Relaxed point defects in In2GeZnN4 (I-4)

Each is one defect in a periodic cell, named by the atoms that it adds and removes. Nearby atoms may have rearranged, and its site needn't be the most stable one. Unless it was free, the lattice is the bulk crystal's, which may come from another functional.

In in place of one N atom (Ge8In17N31Zn8, charge +2), relaxed in r2SCAN:
64
Lattice="-9.5088 0 0 0 -9.5088 0 -4.7544 -4.7544 9.4257" pbc="T T T"
In -9.48 -4.779 0.022
Ge -2.359 -2.408 0.032
In -0.012 -0.007 0.003
In -4.807 -9.416 0.089
Ge -7.196 -2.418 0.094
N -3.388 -8.197 1.027
N -8.149 -8.261 1.106
N -6.099 -6.024 1.112
N -1.342 -6.027 1.094
N -3.409 -3.53 1.109
N -6.121 -1.283 1.131
N -1.343 -1.288 1.118
N -8.152 -3.558 1.209
Zn -2.483 -9.561 2.214
In -9.534 -7.19 2.316
In -4.658 -7.087 2.269
Zn -2.362 -4.794 2.317
In -9.536 -2.428 2.348
In -4.786 -2.437 2.331
Zn -7.161 -9.512 2.352
Zn -7.099 -4.826 2.392
N -10.815 -8.523 3.402
N -3.632 -10.609 3.529
N -5.748 -8.545 3.469
N -8.446 -10.549 3.557
N -3.636 -5.752 3.6
N -10.59 -3.838 3.581
N -5.892 -3.75 3.625
N -8.378 -6 3.747
Ge -9.762 -9.624 4.537
In -6.552 -7.011 4.622
In -2.375 -2.454 4.628
In -7.164 -11.87 4.707
Ge -4.7 -9.58 4.662
In -2.434 -7.171 4.662
Ge -9.469 -4.775 4.734
Ge -4.682 -4.668 4.733
In -8.85 -7.65 5.657
N -10.615 -10.729 5.785
N -5.774 -10.63 5.793
N -3.749 -8.419 5.812
N -8.472 -3.663 5.837
N -3.66 -3.597 5.846
N -10.471 -5.987 5.873
N -5.593 -5.751 5.946
Zn -9.504 -11.886 7.039
In -11.905 -9.557 7.03
In -7.004 -9.412 7.035
Zn -4.741 -11.876 7.062
Zn -4.691 -7.152 7.124
In -7.115 -4.753 7.078
In -11.918 -4.742 7.103
Zn -9.846 -6.758 7.728
N -8.203 -10.811 8.194
N -10.77 -12.896 8.286
N -5.986 -12.911 8.274
N -13.002 -10.862 8.303
N -12.977 -6.126 8.348
N -10.858 -8.228 8.371
N -5.95 -8.138 8.363
N -8.219 -6.031 8.405
Ge -7.096 -11.856 9.343
Ge -11.893 -11.887 9.418
In -9.483 -9.552 9.392

In in place of one N atom (Ge8In17N31Zn8, charge +4), relaxed in r2SCAN:
64
Lattice="-9.5088 0 0 0 -9.5088 0 -4.7544 -4.7544 9.4257" pbc="T T T"
In -4.736 -4.778 0.005
Ge -2.372 -2.385 0.04
In -4.766 -9.44 0.097
Ge -7.172 -2.41 0.063
N -8.148 -8.267 1.102
N -3.318 -8.239 1.1
N -6.101 -6.033 1.126
N -1.351 -5.996 1.099
N -8.153 -3.583 1.136
N -3.406 -3.505 1.125
N -6.107 -1.288 1.125
N -1.331 -1.273 1.146
In -9.498 -7.128 2.243
In -4.647 -7.107 2.245
Zn -2.421 -9.554 2.3
Zn -7.132 -9.513 2.307
Zn -7.074 -4.766 2.337
Zn -2.373 -4.766 2.33
In -9.531 -2.502 2.279
In -4.759 -2.397 2.349
N -8.374 -10.626 3.509
N -5.774 -8.543 3.478
N -3.601 -10.561 3.585
N -3.656 -5.751 3.585
N -10.616 -3.784 3.601
N -5.87 -3.75 3.609
N -10.565 -8.432 3.688
N -8.418 -5.945 3.74
Ge -9.733 -9.915 4.451
In -6.589 -6.927 4.47
Ge -4.729 -9.554 4.692
In -2.532 -7.118 4.728
Ge -9.497 -4.711 4.745
Ge -4.695 -4.681 4.737
In -2.415 -2.46 4.687
In -7.12 -2.411 4.721
In -9.043 -7.574 5.342
N -10.559 -10.711 5.85
N -5.809 -10.613 5.805
N -3.766 -8.421 5.842
N -10.494 -5.958 5.859
N -5.664 -5.792 5.913
N -8.473 -3.644 5.851
N -3.686 -3.629 5.878
Zn -9.484 -11.926 7.106
Zn -4.756 -11.875 7.074
In -11.911 -9.532 7.059
In -7.101 -9.483 7.058
Zn -4.733 -7.15 7.12
In -11.914 -4.75 7.148
In -7.115 -4.741 7.087
Zn -9.742 -6.835 7.652
N -10.753 -12.916 8.318
N -5.986 -12.908 8.286
N -12.992 -10.875 8.289
N -8.234 -10.842 8.263
N -6.037 -8.136 8.302
N -12.997 -6.143 8.338
N -10.828 -8.219 8.356
N -8.205 -6.023 8.394
Ge -11.885 -11.889 9.418
Ge -7.087 -11.869 9.374
In -4.756 -9.53 9.371
In -4.762 -4.768 9.419

In in place of one N atom (Ge8In17N31Zn8, charge +3, atomic moments summing to 0.7 μB), loosely relaxed in r2SCAN:
64
Lattice="-9.5088 0 0 0 -9.5088 0 -4.7544 -4.7544 9.4257" pbc="T T T"
Ge -2.367 -2.4 0.034
In -0.012 -0.011 0
In -4.788 -9.424 0.089
Ge -7.194 -2.416 0.086
N -8.15 -8.264 1.102
N -3.356 -8.223 1.058
N -6.102 -6.03 1.118
N -1.345 -6.016 1.1
N -3.408 -3.522 1.114
N -6.114 -1.287 1.125
N -1.343 -1.283 1.127
N -8.161 -3.566 1.184
Zn -2.449 -9.556 2.259
Zn -7.151 -9.515 2.327
In -9.518 -7.168 2.293
In -4.647 -7.095 2.252
Zn -2.367 -4.784 2.323
In -9.542 -2.454 2.326
In -4.772 -2.419 2.338
Zn -7.089 -4.796 2.363
N -8.417 -10.579 3.534
N -10.737 -8.498 3.488
N -5.761 -8.545 3.468
N -3.62 -10.59 3.554
N -3.643 -5.756 3.596
N -10.605 -3.818 3.595
N -5.882 -3.751 3.616
N -8.395 -5.98 3.746
Ge -9.728 -9.717 4.505
In -6.554 -6.951 4.523
Ge -4.714 -9.568 4.673
In -2.464 -7.157 4.685
Ge -9.482 -4.753 4.739
Ge -4.682 -4.67 4.732
In -7.151 -2.384 4.706
In -2.384 -2.445 4.658
In -8.883 -7.599 5.574
N -10.584 -10.705 5.812
N -5.793 -10.625 5.793
N -3.759 -8.418 5.82
N -8.477 -3.655 5.84
N -10.473 -5.99 5.869
N -5.624 -5.766 5.929
N -3.666 -3.609 5.859
In -11.914 -9.544 7.041
Zn -9.5 -11.899 7.063
Zn -4.747 -11.877 7.066
In -7.037 -9.466 7.061
Zn -4.712 -7.152 7.118
In -11.919 -4.749 7.123
In -7.116 -4.742 7.079
Zn -9.827 -6.782 7.721
N -8.219 -10.832 8.23
N -10.764 -12.905 8.296
N -5.985 -12.91 8.278
N -13 -10.867 8.297
N -5.99 -8.139 8.333
N -12.989 -6.136 8.343
N -10.855 -8.23 8.372
N -8.214 -6.033 8.39
Ge -11.892 -11.889 9.417
Ge -7.09 -11.866 9.361
In -14.248 -9.533 9.421
In -9.489 -9.545 9.409

In in place of one N atom (Ge8In17N31Zn8, charge +1, atomic moments summing to 0.7 μB), loosely relaxed in r2SCAN:
64
Lattice="-9.5088 0 0 0 -9.5088 0 -4.7544 -4.7544 9.4257" pbc="T T T"
In -9.461 -4.787 0.046
Ge -2.347 -2.403 0.028
In -9.509 -0.009 0.009
In -4.797 -9.396 0.099
Ge -7.209 -2.383 0.063
N -8.143 -8.258 1.11
N -3.391 -8.216 1.089
N -6.082 -6.014 1.095
N -1.337 -6.042 1.096
N -3.403 -3.526 1.099
N -6.122 -1.268 1.114
N -1.339 -1.284 1.126
N -8.157 -3.508 1.175
Zn -2.47 -9.572 2.251
In -9.513 -7.176 2.346
In -4.674 -7.078 2.306
Zn -2.357 -4.796 2.312
Zn -7.081 -4.748 2.326
In -4.779 -2.417 2.315
Zn -7.152 -9.508 2.363
In -9.543 -2.435 2.359
N -10.786 -8.527 3.411
N -3.665 -10.586 3.544
N -5.783 -8.502 3.496
N -8.374 -5.782 3.524
N -8.435 -10.566 3.552
N -3.608 -5.758 3.601
N -10.624 -3.817 3.591
N -5.862 -3.733 3.608
Ge -9.745 -9.634 4.545
In -6.792 -6.944 4.531
In -2.421 -2.453 4.627
In -7.149 -11.876 4.706
Ge -4.732 -9.537 4.676
In -2.396 -7.179 4.672
Ge -9.456 -4.785 4.694
Ge -4.69 -4.699 4.719
N -10.635 -10.762 5.771
N -5.77 -10.629 5.81
N -3.732 -8.415 5.815
N -8.467 -3.673 5.822
N -3.688 -3.62 5.848
In -8.763 -7.883 5.918
N -10.425 -6.008 5.854
N -5.639 -5.796 5.876
Zn -9.502 -11.904 7.023
In -11.894 -9.561 7.024
Zn -4.743 -11.89 7.069
Zn -4.717 -7.147 7.079
In -7.107 -4.775 7.055
In -11.895 -4.744 7.068
In -6.984 -9.504 7.153
Zn -9.855 -6.711 7.731
N -10.771 -12.903 8.283
N -5.99 -12.933 8.284
N -12.996 -10.865 8.304
N -8.216 -10.896 8.254
N -12.986 -6.103 8.308
N -10.867 -8.207 8.368
N -5.915 -8.138 8.384
N -8.211 -6.009 8.424
Ge -11.885 -11.887 9.42
Ge -7.098 -11.904 9.387
In -9.474 -9.543 9.366

In in place of one Zn atom (Ge8In17N32Zn7, charge +1), loosely relaxed in r2SCAN:
64
Lattice="-9.5088 0 0 0 -9.5088 0 -4.7544 -4.7544 9.4257" pbc="T T T"
In -9.507 -9.508 0.007
In -4.761 -9.466 0.032
Ge -7.139 -7.131 0.006
Ge -2.367 -7.131 0.007
In -9.508 -4.753 0.007
In -4.746 -4.793 0.03
Ge -7.149 -2.371 0.022
Ge -2.357 -2.382 0.021
N -8.156 -8.25 1.126
N -3.39 -8.237 1.133
N -6.117 -6.022 1.131
N -1.351 -6.01 1.125
N -8.161 -3.493 1.128
N -3.407 -3.491 1.113
N -6.1 -1.259 1.112
N -1.347 -1.258 1.126
Zn -7.132 -9.51 2.354
Zn -2.375 -9.511 2.357
In -9.508 -7.131 2.353
In -4.754 -7.131 2.354
Zn -7.133 -4.753 2.357
Zn -2.375 -4.753 2.352
In -9.508 -2.376 2.354
In -4.754 -2.376 2.354
N -8.392 -10.538 3.582
N -3.636 -10.533 3.585
N -10.622 -8.479 3.597
N -5.861 -8.493 3.579
N -8.396 -5.783 3.597
N -3.649 -5.768 3.578
N -10.626 -3.723 3.581
N -5.873 -3.728 3.584
Ge -9.512 -9.529 4.69
Ge -4.753 -9.517 4.705
In -7.09 -7.121 4.674
In -2.418 -7.14 4.674
Ge -9.504 -4.733 4.689
Ge -4.753 -4.744 4.704
In -7.13 -2.376 4.699
In -2.376 -2.376 4.698
N -10.53 -10.621 5.834
N -5.772 -10.636 5.825
N -8.43 -8.427 5.795
N -3.737 -8.394 5.832
N -5.771 -5.866 5.832
N -10.59 -5.83 5.794
N -8.488 -3.639 5.832
N -3.736 -3.623 5.822
Zn -9.508 -11.886 7.067
Zn -4.753 -11.886 7.068
In -11.92 -9.544 7.056
In -7.095 -9.543 7.079
In -9.509 -7.13 7.066
Zn -4.753 -7.131 7.069
In -11.924 -4.716 7.08
In -7.096 -4.716 7.055
N -10.774 -12.901 8.305
N -6.004 -12.903 8.312
N -13.013 -10.866 8.312
N -8.243 -10.868 8.305
N -10.806 -8.208 8.34
N -6.02 -8.151 8.302
N -12.997 -6.109 8.302
N -8.21 -6.052 8.34

In in place of one Ge atom (Ge7In17N32Zn8, charge -1), relaxed in r2SCAN:
64
Lattice="-9.5088 0 0 0 -9.5088 0 -4.7544 -4.7544 9.4257" pbc="T T T"
In -9.509 -9.509 0.03
Ge -7.14 -7.133 0.009
Ge -2.375 -2.373 0.01
N -8.158 -8.238 1.141
N -3.431 -8.228 1.089
N -6.102 -6.008 1.11
N -1.372 -5.987 1.092
N -8.142 -3.518 1.094
N -3.412 -3.499 1.11
N -6.085 -1.276 1.088
N -1.356 -1.267 1.14
Zn -7.1 -9.522 2.327
Zn -2.416 -9.493 2.324
In -9.531 -7.095 2.341
In -4.747 -7.118 2.349
In -9.491 -2.409 2.342
In -4.769 -2.389 2.348
Zn -7.126 -4.752 2.35
Zn -2.387 -4.757 2.35
N -8.26 -10.651 3.466
N -10.767 -8.36 3.462
N -3.655 -10.542 3.576
N -5.861 -8.474 3.578
N -8.394 -5.766 3.587
N -3.653 -5.762 3.587
N -10.629 -3.74 3.586
N -5.862 -3.746 3.588
In -9.514 -9.506 4.711
Ge -4.757 -9.51 4.704
In -7.112 -7.111 4.71
In -2.399 -7.109 4.708
Ge -9.511 -4.752 4.72
Ge -4.757 -4.755 4.713
In -7.116 -2.398 4.708
In -2.401 -2.396 4.709
N -5.771 -10.629 5.837
N -3.744 -8.389 5.835
N -10.545 -5.857 5.845
N -5.766 -5.861 5.838
N -8.478 -3.646 5.845
N -3.749 -3.647 5.836
N -10.66 -10.763 5.959
N -8.367 -8.25 5.958
Zn -9.524 -11.919 7.095
Zn -4.755 -11.895 7.074
In -11.926 -9.529 7.08
In -7.1 -9.488 7.079
Zn -9.5 -7.095 7.097
Zn -4.758 -7.126 7.074
In -7.124 -4.764 7.074
In -11.899 -4.742 7.075
N -10.791 -12.932 8.334
N -6.014 -12.919 8.314
N -13.032 -10.878 8.33
N -8.242 -10.859 8.283
N -10.783 -8.156 8.281
N -5.996 -8.138 8.331
N -13.009 -6.1 8.312
N -8.234 -6.079 8.335
Ge -7.136 -11.88 9.414
In -9.513 -9.508 9.389
In -4.757 -9.507 9.422
Ge -11.884 -7.137 9.415
In -9.513 -4.752 9.421
